Relaxed structures: amorphous Si78Sr16Al6 oxide

A learned potential made each cell by melting and quenching, and DFT then relaxed it at 0 K.

A cell of the glass, with its volume free (Al2O65Si28Sr6), relaxed in r2SCAN+rVV10:
101
Lattice="11.2878 0 0 0 11.2878 0 0 0 11.2878" pbc="T T T"
O 1.852 10.74 0.161
O 1.471 5.197 0.355
O 9.787 2.425 0.556
O 10.427 8.261 0.551
O 3.907 9.157 0.648
Sr 3.037 1.97 0.841
O 5.593 1.998 0.938
Sr 10.446 4.698 0.977
O 3.256 6.704 1.328
Si 6.796 8.592 1.297
O 8.438 0.413 1.417
O 11.075 0.255 1.467
Si 9.845 1.234 1.652
Si 1.946 5.916 1.743
O 8.081 7.714 1.694
Si 4.074 8.013 1.738
Si 1.242 10.859 1.734
O 0.958 2.992 1.805
O 5.618 7.575 1.757
Si 11.112 8.182 1.986
O 0.621 6.758 2.083
O 6.64 9.998 2.091
O 0.865 9.362 2.294
O 2.31 0.382 2.533
Si 5.937 2.238 2.482
O 6.874 3.598 2.687
Si 7.665 11.094 2.782
O 2.189 4.934 2.991
O 8.627 5.588 3.01
O 9.742 1.927 3.113
Si 8.616 7.236 3.12
O 3.575 8.597 3.113
O 4.476 2.47 3.189
Si 1.26 3.591 3.237
O 6.694 1.03 3.255
O 10.064 7.934 3.256
O 8.756 10.499 3.719
Si 7.628 4.506 3.795
O 11.108 3.995 3.939
O 2.062 2.7 4.313
Si 10.022 2.864 4.389
O 7.671 7.696 4.378
Si 3.643 2.5 4.579
O 6.546 5.397 4.601
O 8.622 3.632 4.747
Si 3.55 8.327 4.686
O 2.204 7.494 4.979
O 4.973 7.567 5.017
Si 6.437 6.922 5.183
O 3.469 9.783 5.341
O 3.773 1.135 5.433
O 4.178 3.807 5.369
O 10.606 2.017 5.634
O 1.29 0.118 5.727
Sr 9.217 9.495 5.672
Si 2.9 11.148 5.919
Si 1.4 6.794 6.236
O 7.257 10.657 6.249
O 2.179 5.341 6.348
O 11.104 6.683 6.259
Si 0.248 1.06 6.554
Si 3.592 4.629 6.639
O 6.926 6.923 6.729
O 4.733 5.611 7.205
O 10.482 0.045 7.3
O 1.924 7.719 7.499
O 3.137 10.997 7.522
O 1.104 1.951 7.604
O 3.309 3.48 7.739
Si 6.837 10.758 7.748
Si 6.194 5.928 7.866
Sr 9.571 5.725 8.101
O 7.147 4.698 8.168
O 5.61 0.554 8.271
Si 2.225 2.627 8.543
O 6.385 9.392 8.453
Si 4.058 0.297 8.679
O 8.141 11.264 8.675
Si 9.765 0.06 8.807
Si 1.663 7.431 9.06
O 3.206 1.557 9.31
O 6.022 6.736 9.27
O 10.101 1.521 9.424
O 2.464 6.054 9.41
O 0.09 7.302 9.407
O 8.719 7.722 9.384
Al 7.021 8.165 9.484
O 10.303 10.09 9.62
O 1.527 3.558 9.667
O 2.303 8.655 9.898
O 9.633 4.183 10.028
O 4.1 10.645 10
Al 10.172 8.415 10.107
O 7.681 2.319 10.261
Si 9.237 2.639 10.269
Sr 6.158 4.117 10.405
Si 2.426 4.763 10.374
Si 2.972 9.777 10.797
Sr 6.664 0.227 10.861
O 3.794 4.145 10.872
O 6.829 8.954 11.042

A cell of the glass, with its volume free (Al2O65Si28Sr6), relaxed in r2SCAN+rVV10:
101
Lattice="11.5574 0 0 0 11.5574 0 0 0 11.5574" pbc="T T T"
Si 7.84 7.525 0.207
O 9.182 11.18 0.424
O 10.861 5.189 0.587
Si 10.62 6.803 0.651
O 6.591 11.526 0.709
Si 11.032 3.601 0.786
Sr 11.472 10.405 0.878
Si 5.049 11.039 1.047
O 9.604 2.892 1.093
O 6.242 4.647 1.237
O 9.159 7.257 1.153
O 2.604 7.43 1.151
O 6.676 7.724 1.393
Si 8.046 11.326 1.527
O 0.066 7.428 1.801
O 4.214 0.578 1.888
O 0.526 3.255 1.949
O 5.149 9.677 1.92
Sr 4.61 6.317 2.146
O 0.277 0.593 2.291
Si 1.577 7.714 2.328
O 7.783 9.959 2.407
O 8.262 1.04 2.491
Si 6.515 8.966 2.458
O 5.743 2.523 2.587
Si 9.003 2.481 2.58
Si 6.438 3.995 2.73
O 1.445 9.287 2.892
Si 0.203 2 2.995
O 8.009 3.651 3.036
Si 4.899 1.327 3.176
O 10.263 2.361 3.585
O 2.076 6.834 3.636
O 5.715 4.987 3.702
O 5.825 0.152 3.845
O 6.173 8.352 3.909
O 1.249 2.22 4.21
O 3.854 1.872 4.274
Si 1.741 9.9 4.395
O 2.373 11.358 4.411
Si 2.437 1.357 4.842
O 4.343 6.853 4.989
Si 2.785 7.277 5.047
O 2.801 8.89 5.082
Si 6.705 0.227 5.199
O 8.003 10.841 5.237
Si 5.716 7.669 5.316
O 0.436 9.836 5.342
O 7.062 1.796 5.39
O 6.936 6.802 5.877
O 2.013 6.658 6.297
O 6.987 4.231 6.404
O 10.954 0.371 6.479
O 2.307 1.556 6.45
O 5.308 8.732 6.489
O 5.769 11.302 6.465
Si 7.423 2.717 6.654
Si 11.399 10.39 6.734
Al 8.671 10.509 6.795
O 9.025 2.716 6.932
O 11.391 2.713 6.943
O 2.052 4.123 6.938
Si 7.085 5.701 7.066
O 10.08 9.492 7.062
Si 1.421 2.664 7.241
Si 10.112 1.517 7.373
Si 5.908 9.952 7.352
Si 1.884 5.616 7.533
O 8.904 0.364 7.794
O 7.46 9.641 7.765
O 6.645 2.129 7.949
O 8.463 5.911 7.853
O 5.77 5.892 8.027
O 0.816 10.34 8.028
O 0.574 5.875 8.403
Sr 10.202 4.43 8.482
O 3.165 5.912 8.552
O 4.543 3.622 8.71
O 5.211 10.263 8.794
O 1.492 2.361 8.857
Sr 9.271 7.896 8.902
O 10.422 1.848 9.018
Si 4.607 5.247 8.951
O 2.875 11.413 9.121
Si 5.735 2.617 9.185
Si 1.446 10.73 9.48
Si 4.361 11.33 9.685
O 5.149 1.19 9.75
Si 0.277 1.882 9.817
Sr 7.808 11.178 9.967
O 6.677 3.384 10.238
O 0.577 0.354 10.291
Sr 1.796 7.197 10.391
O 4.886 5.548 10.512
O 1.446 9.526 10.494
O 10.925 7.384 10.748
O 7.973 8.78 10.771
O 0.053 3.027 10.927
O 7.617 6.17 10.899
Al 6.445 4.89 11.114
O 4.342 10.742 11.191

A cell of the glass, with its volume free (Al2O64Si28Sr5), relaxed in r2SCAN+rVV10:
99
Lattice="11.2842 0 0 0 11.2842 0 0 0 11.2842" pbc="T T T"
Si 8.497 1.095 0.131
Si 0.164 4.854 0.164
O 11.238 6.479 0.168
O 3.205 6.81 0.208
O 3.176 1.733 0.301
Sr 5.881 3.038 0.334
O 1.764 4.633 0.326
O 10.439 8.955 0.288
Si 3.261 5.239 0.63
O 7.615 4.796 0.752
O 0.209 0.04 0.856
Si 3.29 8.193 0.992
O 7.28 0.553 1.113
Si 7.865 6.314 1.075
O 9.513 1.713 1.242
O 6.463 7.138 1.246
Si 6.249 10.629 1.259
O 4.783 11.222 1.467
Si 3.548 1.013 1.639
O 10.832 4.295 1.554
O 1.883 8.511 1.735
Si 10.668 0.877 1.971
O 3.582 5.195 2.209
O 4.356 8.202 2.257
Si 5.948 8.084 2.437
O 2.416 0.181 2.508
O 8.711 6.819 2.459
O 6.612 9.575 2.451
O 4.246 2.074 2.742
O 0.269 1.957 2.753
Si 11.277 3.577 2.922
O 9.935 10.987 2.878
Si 1.474 8.32 3.289
O 11.156 8.64 3.437
O 1.269 4.205 3.639
Al 2.592 5.31 3.607
O 9.932 3.688 3.836
O 6.571 7.436 3.849
O 1.824 6.892 3.93
Si 8.228 7.349 3.892
Si 10.14 9.786 3.917
Si 2.53 11.001 4.056
O 2.238 9.421 4.219
Si 4.483 1.673 4.305
O 8.759 8.9 4.385
O 4.014 0.127 4.537
O 6.047 1.748 4.655
O 1.49 0.483 5.03
O 3.585 5.21 5.093
O 8.593 6.375 5.116
O 3.527 2.581 5.249
Si 9.722 3.176 5.335
O 10.54 10.499 5.301
O 10.687 1.935 5.648
O 8.209 2.702 5.563
O 7.832 0.016 5.713
Si 0.096 0.517 5.816
Si 7.175 1.471 5.79
Si 3.554 3.939 6.142
Sr 6.06 6.178 6.239
Al 8.068 9.666 6.167
O 10.058 4.431 6.311
Si 9.34 5.869 6.524
Sr 2.087 6.744 6.542
O 6.64 8.758 6.575
O 5.096 3.9 6.783
O 10.603 6.919 6.795
O 4.238 7.796 6.753
O 4.756 10.537 7.129
O 6.556 1.703 7.264
O 2.495 4.278 7.281
Si 5.189 8.959 7.309
O 9.275 9.174 7.299
O 0.246 0.313 7.408
O 8.175 5.81 7.589
O 0.698 8.974 7.61
Si 10.474 8.253 7.763
Si 5.54 2.776 7.935
O 4.145 1.808 8.111
Si 4.057 0.18 8.262
Si 0.993 10.469 8.277
O 2.525 10.931 8.328
O 5.297 8.72 8.943
O 6.065 3.533 9.185
O 10.367 7.709 9.264
Sr 2.386 3.146 9.708
Sr 8.482 4.323 9.652
O 0.374 10.413 9.738
O 4.749 11.16 9.686
O 10.949 4.145 10.123
Si 4.994 9.648 10.229
O 7.925 2.162 10.441
O 9.275 11.123 10.707
O 4.157 4.427 10.909
Si 10.189 7.531 10.862
Si 10.71 10.449 11.031
O 8.689 6.973 11.103
O 3.686 9.236 11.104
O 6.278 9.707 11.199

A cell of the glass, with its volume free (Al2O65Si28Sr6), relaxed in r2SCAN+rVV10:
101
Lattice="11.3192 0 0 0 11.3192 0 0 0 11.3192" pbc="T T T"
O 2.108 6.38 0.017
O 2.277 11.062 0.011
Si 1.218 5.055 0.126
O 10.37 8.302 0.126
O 8.743 6.288 0.177
Sr 7.235 3.724 0.332
Si 3.572 7.01 0.368
Si 10.287 6.753 0.511
O 5.474 1.332 0.624
O 3.544 8.568 0.69
Sr 3.078 1.961 0.851
O 9.648 2.82 0.92
Si 7.522 7.159 0.878
Si 10.87 9.57 1.071
Al 2.53 9.835 1.247
O 6.492 6.045 1.452
O 0.971 4.506 1.651
O 3.974 6.189 1.741
O 0.969 9.253 1.709
O 10.811 6.618 2.028
O 8.229 7.786 2.166
O 9.783 9.802 2.294
Si 9.372 2.926 2.495
O 3.137 10.885 2.513
Si 5.329 6.283 2.631
O 4.41 2.663 2.727
O 7.797 2.744 2.708
Si 11.261 5.21 2.699
Sr 6.294 0.935 2.942
O 9.906 4.422 2.994
Si 8.786 8.879 3.218
O 5.569 7.675 3.342
O 10.317 1.979 3.502
O 5.376 5.016 3.637
O 7.534 9.683 3.832
Si 4.545 3.653 3.948
O 0.83 5.478 3.992
Si 3.478 10.55 4.044
O 5.072 10.443 4.18
Al 5.993 8.97 4.419
O 9.457 8.062 4.477
O 3.097 4.098 4.565
O 2.786 9.188 4.594
O 3.001 0.464 4.983
Si 2.073 5.243 4.975
Si 10.63 2.029 5.08
O 5.303 2.842 5.166
O 0.568 7.975 5.249
O 2.826 6.641 5.262
O 0.877 1.836 5.465
O 7.297 1.181 5.589
Si 2.145 8.085 5.559
Si 10.401 7.625 5.709
O 9.872 0.767 5.765
O 10.266 3.462 5.766
O 5.589 8.442 6.036
Si 1.934 0.831 6.115
O 10.247 6.057 6.171
Si 6.119 2.084 6.293
O 1.301 4.744 6.326
Si 8.479 0.502 6.506
Si 10.988 4.652 6.623
O 8.185 10.251 6.72
O 1.253 10.831 6.77
O 5.304 0.964 7.145
O 10.054 8.445 7.107
O 2.24 8.406 7.154
O 2.81 1.579 7.324
O 7.654 7.62 7.33
O 6.805 3.1 7.359
Si 5.977 7.802 7.431
Si 8.592 8.953 7.585
O 5.273 6.429 7.874
Si 2.004 9.845 7.855
Si 4.004 0.676 8.047
O 8.508 1.229 7.963
O 3.504 10.475 8.012
O 10.949 4.432 8.193
Sr 2.344 3.774 8.414
Si 7.684 2.498 8.602
O 5.868 8.815 8.722
Sr 8.885 5.826 8.86
O 8.396 9.256 9.18
O 1.204 9.781 9.249
O 8.605 3.533 9.345
O 4.388 4.32 9.259
Si 5.239 5.659 9.375
O 0.937 1.105 9.521
O 4.334 1.048 9.588
O 6.76 1.923 9.799
O 6.755 5.488 9.875
Si 6.89 9.258 9.889
Sr 10.695 2.712 10.146
Si 1.006 11.056 10.308
O 4.519 6.713 10.428
O 6.42 10.72 10.359
Si 5.733 0.86 10.457
O 1.656 3.741 10.674
O 11.063 5.643 10.905
O 6.972 8.295 11.193
O 10.993 10.78 11.28

A cell of the glass, with its volume free (Al2O65Si28Sr6), relaxed in r2SCAN+rVV10:
101
Lattice="11.1684 0 0 0 11.1684 0 0 0 11.1684" pbc="T T T"
O 10.414 7.542 0.055
Si 4.93 5.48 0.341
O 3.327 5.406 0.419
O 10.848 10.115 0.517
O 3.524 8.323 0.734
Si 1.898 4.802 0.857
Si 10.288 8.725 1.122
O 6.239 8.509 1.231
O 9.121 4.334 1.329
O 4.7 10.629 1.393
O 1.129 5.985 1.604
Si 4.694 8.971 1.552
Sr 7.227 2.876 1.668
O 1.922 3.418 1.661
O 5.582 5.592 1.822
O 8.045 6.584 1.842
O 8.824 9.007 1.798
Si 7.525 8.087 2.125
O 0.274 8.346 2.31
Si 8.966 5.412 2.497
Si 0.496 6.809 2.834
Si 1.802 2.694 3.126
O 5.337 3.316 3.144
O 2.505 1.274 3.243
Si 5.07 4.906 3.247
O 10.252 6.114 3.19
O 4.423 8.771 3.179
O 3.622 5.59 3.417
O 0.188 2.625 3.52
O 8.207 4.657 3.744
O 6.999 8.165 3.656
Sr 1.88 10.1 3.716
O 1.494 6.675 4.096
O 2.473 3.693 4.24
Si 5.632 8.789 4.278
O 5.918 5.444 4.547
O 11.022 0.295 4.645
Si 2.477 5.379 4.626
O 5.886 10.325 4.679
Sr 4.409 1.555 4.809
O 8.714 10.246 4.795
Si 10.841 1.889 4.872
O 0.041 8.94 5.032
Si 7.375 5.053 5.099
O 9.317 2.258 5.255
Si 10.235 10.162 5.312
O 5.252 7.923 5.569
Al 7.279 10.714 5.641
O 3.051 10.827 5.741
O 6.957 1.258 5.819
O 1.195 4.945 5.768
O 3.354 6.022 5.911
O 7.984 6.266 5.97
O 0.604 2.303 6.127
O 7.359 3.782 6.106
Si 8.059 2.335 6.287
Si 1.402 3.593 6.622
Sr 0.484 7.15 6.639
Si 4.184 7.232 6.55
O 3.024 3.134 6.778
O 3.111 8.419 6.936
O 10.117 10.393 6.944
Si 3.414 10.053 7.075
O 7.5 10.038 7.293
O 9.179 8.01 7.414
O 4.99 10.332 7.443
Si 8.608 6.47 7.464
O 8.527 2.055 7.826
Si 9.012 9.575 7.815
O 9.863 5.602 7.854
O 4.965 6.745 7.88
O 0.927 3.974 8.13
Si 3.489 3.056 8.335
O 2.489 10.392 8.391
O 5.07 2.774 8.579
O 7.47 6.281 8.656
Si 6.068 10.178 8.683
O 1.478 6.565 8.889
O 2.691 1.837 8.992
Si 6.074 7.07 9.017
O 6.476 8.62 9.042
O 6.909 0.364 9.127
O 3.22 4.472 9.071
Si 1.671 5.013 9.149
Si 8.054 1.492 9.284
O 9.316 9.828 9.348
Si 2.058 0.424 9.415
O 0.499 0.395 9.524
O 4.967 10.3 9.943
Si 5.642 2.734 10.095
O 7.26 2.722 10.053
Sr 9.711 5.447 10.337
Al 10.249 10.973 10.281
O 9.176 1.168 10.366
O 5.519 6.523 10.437
Sr 1.692 8.391 10.506
O 1.056 4.6 10.626
O 2.756 0.074 10.864
O 5.051 1.549 11.031
O 5.443 4.012 11.038
Si 4.376 0.055 11.093

A cell of the glass, with its volume free (Al2O65Si28Sr6), relaxed in r2SCAN+rVV10:
101
Lattice="11.3311 0 0 0 11.3311 0 0 0 11.3311" pbc="T T T"
O 0.081 8.244 -0.001
O 9.47 0.236 0.233
Si 9.848 7.861 0.156
Si 8.218 10.566 0.232
Al 5.273 6.208 0.315
O 8.849 9.085 0.367
O 2.162 3.481 0.536
Si 10.942 0.794 0.574
O 1.311 6.159 0.921
O 3.76 5.595 1.036
Si 3.406 2.455 1.057
O 10.738 2.269 1.233
Sr 6.414 2.729 1.349
Si 2.3 4.916 1.254
O 9.735 6.814 1.423
O 7.266 10.908 1.471
O 2.808 1.029 1.552
O 0.493 11.248 1.597
O 5.774 7.181 1.714
O 4.106 3.256 2.257
O 8.415 3.083 2.454
Si 9.872 2.586 2.591
Al 1.691 0.528 2.778
O 8.05 8.158 2.807
O 1.873 4.704 2.879
Si 9.174 7.013 2.92
Si 6.442 7.982 2.928
Si 6.519 10.963 2.936
O 5.526 0.843 2.968
O 5.872 9.461 3.209
O 10.786 3.712 3.443
O 9.974 1.223 3.526
Sr 4.119 5.768 3.462
O 1.553 2.076 3.636
O 6.08 4.362 3.621
O 8.523 5.699 3.663
Si 1.061 3.575 3.752
O 2.338 10.741 3.983
O 10.252 7.525 4.061
O 7.663 11.217 4.093
O 6.247 6.917 4.209
Si 7.005 5.43 4.293
Si 9.174 0.227 4.494
Sr 4.549 2.383 4.493
O 9.971 10.14 4.459
Si 9.764 8.697 5.116
O 1.038 4.05 5.348
O 3.568 4.701 5.448
Si 2.666 10.692 5.545
Sr 9.938 4.738 5.639
O 8.258 8.302 5.595
O 7.352 5.022 5.861
O 9.25 0.827 6.015
O 3.997 9.853 6.023
O 2.843 0.92 6.058
Si 2.33 4.404 6.364
O 1.45 10.053 6.402
O 5.843 2.755 6.488
O 10.598 8.637 6.481
Si 6.896 3.827 6.933
O 5.947 8.239 6.88
O 8.435 3.098 7.066
Si 7.552 8.198 7.055
O 1.7 5.625 7.239
Si 4.77 9.287 7.343
Si 8.717 1.509 7.38
O 2.635 3.158 7.367
Si 0.421 9.326 7.376
Si 2.362 1.554 7.507
O 0.76 1.408 7.728
O 8.097 6.876 7.82
O 7.383 0.774 7.91
O 10.528 5.984 7.925
O 8.019 9.491 7.932
O 1.015 8.028 8.112
O 5.573 10.485 8.128
Si 0.769 6.443 8.247
O 6.461 4.398 8.406
O 3.775 8.6 8.401
O 11.217 10.379 8.491
O 9.749 1.305 8.599
Si 7.116 10.652 8.599
O 3.131 0.856 8.689
Si 11.195 0.648 8.835
Si 9.167 6.245 8.86
Sr 5.248 1.984 8.952
O 8.69 4.871 9.516
O 1.035 6.148 9.795
Si 7.216 4.245 9.911
O 9.468 7.253 10.05
Si 4.068 8.39 10.039
O 4.918 7.054 10.202
O 7.399 10.733 10.171
O 7.212 2.707 10.273
O 0.341 0.836 10.393
O 2.552 8.154 10.721
O 4.621 9.709 10.689
Sr 2.826 11.136 10.841
Si 1.298 7.203 11.02
O 6.479 5.048 11.123
O 4.353 2.074 11.154
